Relaxed structures: Cmc21 Bi2SiO5(100) on P63/mmc CuScO2(11-20)

2 cells of Bi2SiO5(100) on 1 of CuScO2(11-20), with [001] along [1-100]; the film is strained by +4.8% and +4.1% in the plane and −3.0% along its normal. The learned potential PET-MAD placed the film on the substrate, for up to three pairs of terminations. DFT then relaxed up to 6 Å on each side of the interface, with the rest of the substrate held and the rest of the film rigid, and the same atoms of each slab alone.

The interface (24 Bi, 24 Cu, 108 O, 24 Sc and 12 Si atoms), relaxed in r2SCAN+rVV10:
192
Lattice="5.5636 0 0 0 11.3781 0 0 0 56" pbc="T T F"
O 1.075 1.029 7.313
O 1.072 4.646 7.322
O 4.488 6.72 7.316
O 4.487 10.335 7.322
Sc 2.779 5.684 7.432
Sc 2.78 11.372 7.432
Cu 1.067 2.837 7.453
Cu 4.499 8.527 7.456
Sc 5.561 5.685 8.746
Sc 5.562 11.375 8.744
O 3.709 1.027 8.861
Cu 3.661 2.841 8.915
O 3.707 4.657 8.867
O 1.852 6.717 8.863
Cu 1.897 8.531 8.916
O 1.853 10.347 8.867
Cu 0.94 2.843 10.432
Cu 4.628 8.533 10.431
Sc 2.781 0.001 10.502
O 0.929 1.013 10.451
O 0.928 4.675 10.454
Sc 2.781 5.688 10.502
O 4.634 6.702 10.452
O 4.635 10.365 10.452
Sc 0 0 12.046
O 3.709 1.02 12.046
Cu 3.709 2.845 12.046
O 3.709 4.669 12.046
Sc 0 5.689 12.046
O 1.855 6.709 12.046
Cu 1.855 8.534 12.046
O 1.855 10.358 12.046
Sc 2.782 0 13.652
O 0.927 1.02 13.652
Cu 0.927 2.845 13.652
O 0.927 4.669 13.652
Sc 2.782 5.689 13.652
O 4.636 6.709 13.652
Cu 4.636 8.534 13.652
O 4.636 10.358 13.652
Sc 0 0 15.258
O 3.709 1.02 15.258
Cu 3.709 2.845 15.258
O 3.709 4.669 15.258
Sc 0 5.689 15.258
O 1.855 6.709 15.258
Cu 1.855 8.534 15.258
O 1.855 10.358 15.258
Sc 2.782 0 16.864
O 0.927 1.02 16.864
Cu 0.927 2.845 16.864
O 0.927 4.669 16.864
Sc 2.782 5.689 16.864
O 4.636 6.709 16.864
Cu 4.636 8.534 16.864
O 4.636 10.358 16.864
Sc 0 0 18.471
O 3.709 1.02 18.471
Cu 3.709 2.845 18.471
O 3.709 4.669 18.471
Sc 0 5.689 18.471
O 1.855 6.709 18.471
Cu 1.855 8.534 18.471
O 1.855 10.358 18.471
O 0.934 1.028 20.066
Cu 0.917 2.849 20.077
O 0.912 4.669 20.082
Sc 2.775 5.685 20.066
O 4.629 6.717 20.065
Cu 4.647 8.538 20.076
O 4.652 10.359 20.083
Sc 2.788 11.374 20.066
O 3.736 1.05 21.607
O 1.827 6.74 21.605
Sc 0.017 0.02 21.675
Cu 3.724 2.879 21.662
O 3.696 4.703 21.682
Sc 5.546 5.709 21.674
Cu 1.839 8.569 21.663
O 1.867 10.392 21.683
Cu 0.907 2.922 23.227
Cu 4.658 8.612 23.228
Sc 2.818 0.123 23.271
O 0.948 1.102 23.257
O 0.89 4.734 23.346
Sc 2.744 5.815 23.269
O 4.615 6.791 23.255
O 4.675 10.423 23.349
O 3.859 1.245 24.54
Cu 3.8 2.994 24.453
O 1.704 6.935 24.539
Cu 1.762 8.685 24.459
O 3.711 4.752 24.827
O 1.852 10.442 24.835
Sc 5.514 0.228 24.877
Sc 0.049 5.916 24.874
O 1.271 5.349 26.64
O 4.289 11.05 26.647
O 1.092 0.719 26.666
O 4.471 6.4 26.661
Bi 3.234 4.708 26.943
Bi 2.328 10.405 26.952
Bi 5.178 0.67 28.274
Bi 0.383 6.338 28.274
O 5.447 4.355 28.886
O 0.128 10.073 28.895
O 2.875 0.736 28.976
O 2.684 6.418 28.956
O 1.302 2.531 30.248
O 4.225 8.289 30.211
Si 2.734 1.657 30.292
O 4.104 2.658 30.346
Si 5.518 3.542 30.282
Si 2.825 7.351 30.262
O 1.426 8.287 30.326
Si 0.042 9.236 30.276
O 0.112 4.468 31.588
O 2.925 6.525 31.648
O 0.06 10.133 31.61
O 2.809 0.845 31.687
Bi 5.059 0.971 32.717
Bi 2.277 4.317 32.719
Bi 5.059 6.66 32.717
Bi 2.277 10.006 32.719
O 3.886 2.53 33.938
O 1.101 2.757 33.939
O 3.886 8.219 33.938
O 1.101 8.446 33.939
O 3.886 5.375 33.977
O 1.102 5.602 33.978
O 3.886 11.063 33.977
O 1.102 11.291 33.978
Bi 2.277 1.471 35.195
Bi 5.058 3.818 35.196
Bi 2.277 7.16 35.195
Bi 5.058 9.508 35.196
O 0.05 1.6 36.261
O 2.83 3.689 36.258
O 0.05 7.289 36.261
O 2.83 9.378 36.258
Si 5.501 0.757 37.628
Si 2.72 4.531 37.627
O 1.275 5.39 37.63
O 4.056 5.587 37.631
Si 5.501 6.445 37.628
Si 2.72 10.22 37.627
O 1.275 11.079 37.63
O 4.056 11.276 37.631
O 0.051 1.605 38.993
O 2.833 3.68 38.989
O 0.051 7.294 38.993
O 2.833 9.369 38.989
Bi 2.277 1.472 40.06
Bi 5.059 3.815 40.057
Bi 2.277 7.161 40.06
Bi 5.059 9.504 40.057
O 3.886 2.53 41.317
O 1.102 2.757 41.318
O 3.886 5.374 41.278
O 1.101 5.602 41.279
O 3.886 8.219 41.317
O 1.102 8.446 41.318
O 3.886 11.063 41.278
O 1.101 11.291 41.279
Bi 5.058 0.974 42.536
Bi 2.277 4.315 42.535
Bi 5.058 6.663 42.536
Bi 2.277 10.004 42.535
O 2.872 0.906 43.6
O 0.092 4.387 43.602
O 2.872 6.595 43.6
O 0.092 10.076 43.602
Si 2.793 1.698 45.002
Si 0.012 3.594 45.003
Si 2.793 7.387 45.002
Si 0.012 9.284 45.003
O 1.373 2.593 45.069
O 4.155 2.698 45.07
O 1.373 8.282 45.069
O 4.155 8.387 45.07
O 2.858 0.723 46.288
O 0.078 4.569 46.291
O 2.858 6.412 46.288
O 0.078 10.258 46.291
Bi 5.363 0.696 47.51
Bi 2.58 4.599 47.514
Bi 5.363 6.385 47.51
Bi 2.58 10.288 47.514
O 1.342 0.024 48.669
O 4.124 5.275 48.671
O 1.342 5.713 48.669
O 4.124 10.964 48.671

The strained slab of Cmc21 Bi2SiO5(100) alone (24 Bi, 60 O and 12 Si atoms), relaxed in r2SCAN+rVV10:
96
Lattice="5.5636 0 0 0 11.3781 0 0 0 35.84" pbc="T T F"
O 1.456 5.261 6.895
O 4.238 5.682 6.894
O 1.454 10.962 6.895
O 4.236 11.366 6.895
Bi 0.211 0.686 8.042
Bi 3 4.57 8.039
Bi 0.219 6.375 8.038
Bi 2.992 10.261 8.04
O 2.712 0.704 9.272
O 5.492 4.559 9.274
O 2.71 6.388 9.273
O 5.495 10.242 9.271
O 1.403 2.644 10.488
O 4.184 2.616 10.489
O 1.403 8.33 10.488
O 4.184 8.302 10.487
Si 2.78 1.679 10.556
Si 5.562 3.58 10.555
Si 2.78 7.365 10.554
Si 5.562 9.266 10.555
O 2.846 0.889 11.96
O 0.066 4.369 11.961
O 2.848 6.576 11.96
O 0.065 10.056 11.96
Bi 5.045 0.954 13.009
Bi 2.263 4.3 13.011
Bi 5.045 6.643 13.009
Bi 2.263 9.989 13.011
O 3.872 2.513 14.229
O 1.087 2.741 14.231
O 3.872 8.202 14.229
O 1.087 8.43 14.231
O 3.872 5.358 14.269
O 1.088 5.585 14.269
O 3.872 11.047 14.269
O 1.088 11.274 14.269
Bi 2.263 1.454 15.486
Bi 5.044 3.802 15.488
Bi 2.263 7.143 15.486
Bi 5.044 9.491 15.488
O 2.816 3.673 16.55
O 2.816 9.362 16.55
O 0.036 1.583 16.552
O 0.036 7.272 16.552
Si 5.488 0.74 17.92
Si 2.706 4.515 17.918
O 1.261 5.373 17.922
O 4.042 5.571 17.923
Si 5.488 6.429 17.92
Si 2.706 10.204 17.918
O 1.261 11.062 17.922
O 4.042 11.26 17.923
O 0.037 1.588 19.285
O 2.819 3.663 19.281
O 0.037 7.277 19.285
O 2.819 9.352 19.281
Bi 5.045 3.799 20.349
Bi 5.045 9.488 20.349
Bi 2.263 1.456 20.351
Bi 2.263 7.145 20.351
O 3.872 2.514 21.609
O 1.088 2.741 21.609
O 3.872 5.358 21.57
O 1.087 5.585 21.571
O 3.872 8.203 21.609
O 1.088 8.43 21.609
O 3.872 11.047 21.57
O 1.087 11.274 21.571
Bi 5.044 0.958 22.828
Bi 2.263 4.299 22.826
Bi 5.044 6.647 22.828
Bi 2.263 9.988 22.826
O 2.858 0.889 23.892
O 0.078 4.37 23.893
O 2.858 6.578 23.892
O 0.078 10.059 23.893
Si 2.779 1.681 25.294
Si 5.561 3.578 25.294
Si 2.779 7.37 25.294
Si 5.561 9.267 25.294
O 1.359 2.576 25.361
O 4.142 2.682 25.361
O 1.359 8.265 25.361
O 4.142 8.371 25.361
O 2.844 0.706 26.58
O 0.065 4.552 26.582
O 2.844 6.395 26.58
O 0.065 10.241 26.582
Bi 5.349 0.679 27.801
Bi 2.566 4.583 27.806
Bi 5.349 6.369 27.801
Bi 2.566 10.272 27.806
O 1.328 0.008 28.961
O 4.11 5.258 28.962
O 1.328 5.697 28.961
O 4.11 10.947 28.962
